Relaxed surfaces of Li4Ca3Si2N6 (C2/m)

Miller indices refer to the conventional cell with roughly a = 5.8 Å, b = 9.7 Å, c = 6.0 Å, beta = 90.5°. A slab's termination, or an adsorbate's site, needn't be the most stable one. Unless it was free, the lattice is the bulk crystal's, which may come from another functional.

A (001) slab (12 Ca, 16 Li, 24 N and 8 Si atoms), relaxed in r2SCAN:
60
Lattice="5.7754 0 0 0 9.6792 0 0 0 26.936" pbc="T T F"
Ca 5.684 0 7.875
Li 2.328 2.086 8.096
Li 2.328 7.593 8.096
Li 4.951 3.196 8.317
Li 4.951 6.484 8.317
N 4.088 1.434 8.702
N 4.088 8.245 8.702
N 1.107 3.302 8.821
N 1.107 6.377 8.821
Si 3.431 0 9.437
Si 0.665 4.84 9.425
N 1.662 0 9.663
N 4.657 4.84 9.746
Ca 5.725 1.852 10.519
Ca 2.84 3.14 10.466
Ca 2.84 6.539 10.466
Ca 5.725 7.828 10.519
N 3.902 0 11.208
N 1.125 4.84 11.282
Si 2.126 0 11.489
Si 5.092 4.84 11.499
N 1.576 1.445 12.213
N 4.512 3.399 12.236
N 4.512 6.281 12.236
N 1.576 8.234 12.213
Li 3.609 1.727 12.705
Li 0.778 3.157 12.728
Li 0.778 6.522 12.728
Li 3.609 7.952 12.705
Ca 5.675 0 13.462
Ca 2.873 4.84 13.474
Li 1.994 1.683 14.208
Li 4.939 3.112 14.231
Li 4.939 6.567 14.231
Li 1.994 7.996 14.208
N 4.035 1.441 14.7
N 1.196 3.394 14.723
N 1.196 6.285 14.723
N 4.035 8.238 14.7
Si 3.456 0 15.437
Si 0.646 4.84 15.447
N 1.648 0 15.654
N 4.646 4.84 15.728
Ca 2.822 2.988 16.417
Ca 2.822 6.691 16.417
Ca 5.708 1.699 16.47
Ca 5.708 7.98 16.47
N 3.891 0 17.19
N 1.111 4.84 17.273
Si 2.107 0 17.511
Si 5.117 4.84 17.499
N 1.665 1.538 18.115
N 1.665 8.142 18.115
N 4.46 3.406 18.234
N 4.46 6.274 18.234
Li 3.597 1.644 18.619
Li 3.597 8.035 18.619
Li 0.444 2.753 18.84
Li 0.444 6.926 18.84
Ca 2.864 4.84 19.061

A (001) slab (6 Ca, 8 Li, 12 N and 4 Si atoms), relaxed in r2SCAN with the first 11 atoms held:
30
Lattice="5.6357 0 0 -2.6764 4.9596 0 0 0 26.1874" pbc="T T F"
N 2.032 3.405 11.278
Si 1.11 1.861 11.498
N 2.063 0.635 12.221
N -0.42 2.117 12.221
Li 3.326 2.257 12.719
Li 0.407 3.999 12.719
Ca 2.93 4.91 13.468
Li 2.493 0.862 14.217
Li -0.426 2.604 14.217
N 3.321 2.744 14.715
N 0.838 4.225 14.715
Ca 2.507 4.202 7.154
Li 2.516 0.917 8.257
Li -0.387 2.65 8.257
N 3.321 2.761 8.718
N 0.853 4.234 8.718
Si 1.806 3.027 9.519
N 0.902 1.511 9.706
Ca 4.124 0.889 10.479
Ca -1.176 4.052 10.479
Si 1.78 2.984 15.42
N 0.859 1.439 15.618
Ca 4.126 0.817 16.521
Ca -1.24 4.019 16.521
N 2.008 3.366 17.164
Si 1.112 1.863 17.478
N 2.196 0.706 18.088
N -0.421 2.268 18.088
Li 3.38 2.24 18.739
Li 0.366 4.038 18.739

A (010) slab (9 Ca, 12 Li, 18 N and 6 Si atoms), relaxed in r2SCAN:
45
Lattice="5.7754 0 0 -0.0576 5.958 0 0 0 28.2913" pbc="T T F"
Ca -0.029 2.979 7.621
Li 2.202 0.809 7.663
Li 3.516 5.149 7.663
N 4.198 1.131 7.92
N 1.519 4.827 7.92
N 1.74 2.191 9.208
N 3.977 3.767 9.208
Ca 0 0 9.305
Si 3.564 1.965 9.278
Si 2.154 3.993 9.278
N 4.062 1.311 10.79
N 1.656 4.647 10.79
Li 2.078 0.739 11.009
Li 3.64 5.219 11.009
Ca -0.029 2.979 11.135
Li 4.953 0.754 12.448
Ca 2.859 2.979 12.367
Li 0.765 5.204 12.448
N 1.217 1.241 12.698
N 4.501 4.717 12.698
Ca 2.888 0 14.146
Si 0.657 1.965 14.146
N 4.639 2.197 14.146
N 1.078 3.761 14.146
Si 5.061 3.993 14.146
N 1.217 1.241 15.594
N 4.501 4.717 15.594
Li 4.953 0.754 15.844
Li 0.765 5.204 15.844
Ca 2.859 2.979 15.925
Ca -0.029 2.979 17.156
Li 2.078 0.739 17.282
Li 3.64 5.219 17.282
N 4.062 1.311 17.502
N 1.656 4.647 17.502
Ca 0 0 18.986
Si 3.564 1.965 19.014
Si 2.154 3.993 19.014
N 1.74 2.191 19.084
N 3.977 3.767 19.084
N 4.198 1.131 20.371
N 1.519 4.827 20.371
Li 2.202 0.809 20.628
Li 3.516 5.149 20.628
Ca -0.029 2.979 20.671

A (111) slab (9 Ca, 12 Li, 18 N and 6 Si atoms), relaxed in r2SCAN:
45
Lattice="5.6357 0 0 2.6469 7.7838 0 0 0 25.1798" pbc="T T F"
Li 4.962 5.463 7.453
Ca 0.918 0.105 7.605
N 6.103 7 7.694
Li 5.682 3.121 7.843
N 3.129 5.59 8.037
N 4.753 1.75 8.521
Si 7.168 5.911 8.58
Si 3.723 0.438 8.919
Ca 2.85 3.283 8.899
N 6.279 4.49 9.008
N 2.199 0.903 9.573
Ca 4.322 6.121 9.983
Li 5.962 1.094 10.06
Li 5.282 3.149 10.06
N 7.302 7.061 10.058
Li 2.224 2.042 11.286
N 3.601 3.907 11.339
Li 3.139 0.032 11.407
Ca 6.807 4.937 11.385
N 6.006 2.333 11.763
N 4.778 6.386 12.323
Si 4.472 2.73 12.407
Ca 0 0 12.59
Si 3.811 5.054 12.773
N 3.504 1.398 12.857
N 2.276 5.451 13.416
Ca 1.476 2.847 13.795
N 4.681 3.877 13.84
Li 5.144 7.752 13.773
Li 6.058 5.742 13.894
N 0.981 0.723 15.122
Li 3 4.635 15.12
Li 2.321 6.69 15.12
Ca 3.961 1.663 15.197
N 6.084 6.881 15.607
N 2.004 3.294 16.172
Ca 5.433 4.501 16.281
Si 4.56 7.346 16.26
Si 1.115 1.873 16.6
N 3.53 6.034 16.659
N 5.154 2.194 17.142
Li 2.6 4.663 17.337
N 2.179 0.784 17.486
Ca 7.365 7.679 17.575
Li 3.321 2.32 17.727

A (100) slab (24 Ca, 32 Li, 48 N and 16 Si atoms), relaxed in r2SCAN:
120
Lattice="5.9583 0 0 0 19.3585 0 0 0 26.5702" pbc="T T F"
Ca 2.839 7.844 7.739
Ca 2.839 11.514 7.739
Ca 0.327 0 7.937
Li 5.233 3.228 8.2
Li 5.233 16.13 8.2
Li 5.283 6.436 8.363
Li 5.283 12.922 8.363
Si 2.138 4.901 8.483
Si 2.138 14.457 8.483
N 1.345 6.404 8.618
N 1.345 12.954 8.618
N 3.825 4.92 8.747
N 3.825 14.438 8.747
N 1.21 3.553 8.796
N 1.21 15.806 8.796
N 4.861 1.421 9.086
N 4.613 8.159 9.113
N 4.613 11.2 9.113
N 4.861 17.937 9.086
N 2.206 9.679 9.201
N 2.222 0 9.331
Li 0.642 8.204 9.36
Li 0.642 11.154 9.36
Si 3.999 0 9.567
Si 4.01 9.679 9.637
Li 0.753 1.887 9.674
Li 0.753 17.471 9.674
Ca 3.124 2.799 10.083
Ca 3.124 16.559 10.083
Ca 5.86 4.82 10.441
Ca 5.86 14.539 10.441
Ca 2.913 6.681 10.555
Ca 2.913 12.678 10.555
Si 1.988 0 11.081
Li 5.211 7.905 11.143
Si 1.964 9.679 11.061
Li 5.211 11.453 11.143
Li 5.218 1.584 11.232
Li 5.218 17.774 11.232
N 3.749 9.679 11.436
N 3.795 0 11.451
N 1.206 8.24 11.593
N 1.206 11.119 11.593
N 1.251 1.44 11.659
N 1.251 17.918 11.659
N 4.637 3.357 11.974
N 4.637 16.001 11.974
N 4.687 6.257 12.061
N 4.687 13.102 12.061
N 2.125 4.941 12.21
N 2.125 14.418 12.21
Li 0.758 3.163 12.45
Li 0.758 16.195 12.45
Li 0.682 6.53 12.51
Li 0.682 12.828 12.51
Si 3.913 4.804 12.569
Si 3.913 14.554 12.569
Ca 3.009 1.833 13.178
Ca 5.767 9.679 13.174
Ca 3.009 17.525 13.178
Ca 0.08 0 13.396
Ca 2.838 7.846 13.393
Ca 2.838 11.513 13.393
Si 1.933 4.875 14.001
Si 1.933 14.484 14.001
Li 5.164 3.149 14.06
Li 5.088 6.516 14.12
Li 5.088 12.842 14.12
Li 5.164 16.21 14.06
N 3.722 4.738 14.361
N 3.722 14.62 14.361
N 1.16 3.422 14.509
N 1.16 15.936 14.509
N 1.209 6.322 14.597
N 1.209 13.037 14.597
N 4.596 8.239 14.911
N 4.596 11.12 14.911
N 4.64 1.439 14.978
N 4.64 17.919 14.978
N 2.098 0 15.134
N 2.052 9.679 15.119
Li 0.629 8.095 15.338
Li 0.629 11.263 15.338
Li 0.635 1.774 15.427
Li 0.635 17.584 15.427
Si 3.883 0 15.509
Si 3.859 9.679 15.489
Ca 2.934 2.998 16.015
Ca 2.934 16.36 16.015
Ca 5.945 4.859 16.129
Ca 5.945 14.499 16.129
Ca 2.723 6.88 16.487
Ca 2.723 12.478 16.487
Si 1.836 0 16.933
Li 5.094 7.792 16.897
Li 5.094 11.566 16.897
Si 1.847 9.679 17.004
Li 5.205 1.475 17.21
N 3.624 9.679 17.239
Li 5.205 17.884 17.21
N 3.641 0 17.369
N 1.233 1.52 17.457
N 0.985 8.258 17.484
N 0.985 11.1 17.484
N 1.233 17.838 17.457
N 2.021 4.759 17.823
N 4.636 6.127 17.775
N 4.636 13.232 17.775
N 2.021 14.6 17.823
N 4.501 3.275 17.952
N 4.501 16.083 17.952
Si 3.708 4.778 18.087
Si 3.708 14.58 18.087
Li 0.563 3.243 18.208
Li 0.563 16.115 18.208
Li 0.614 6.451 18.37
Li 0.614 12.907 18.37
Ca 5.52 9.679 18.633
Ca 3.008 1.835 18.831
Ca 3.008 17.524 18.831
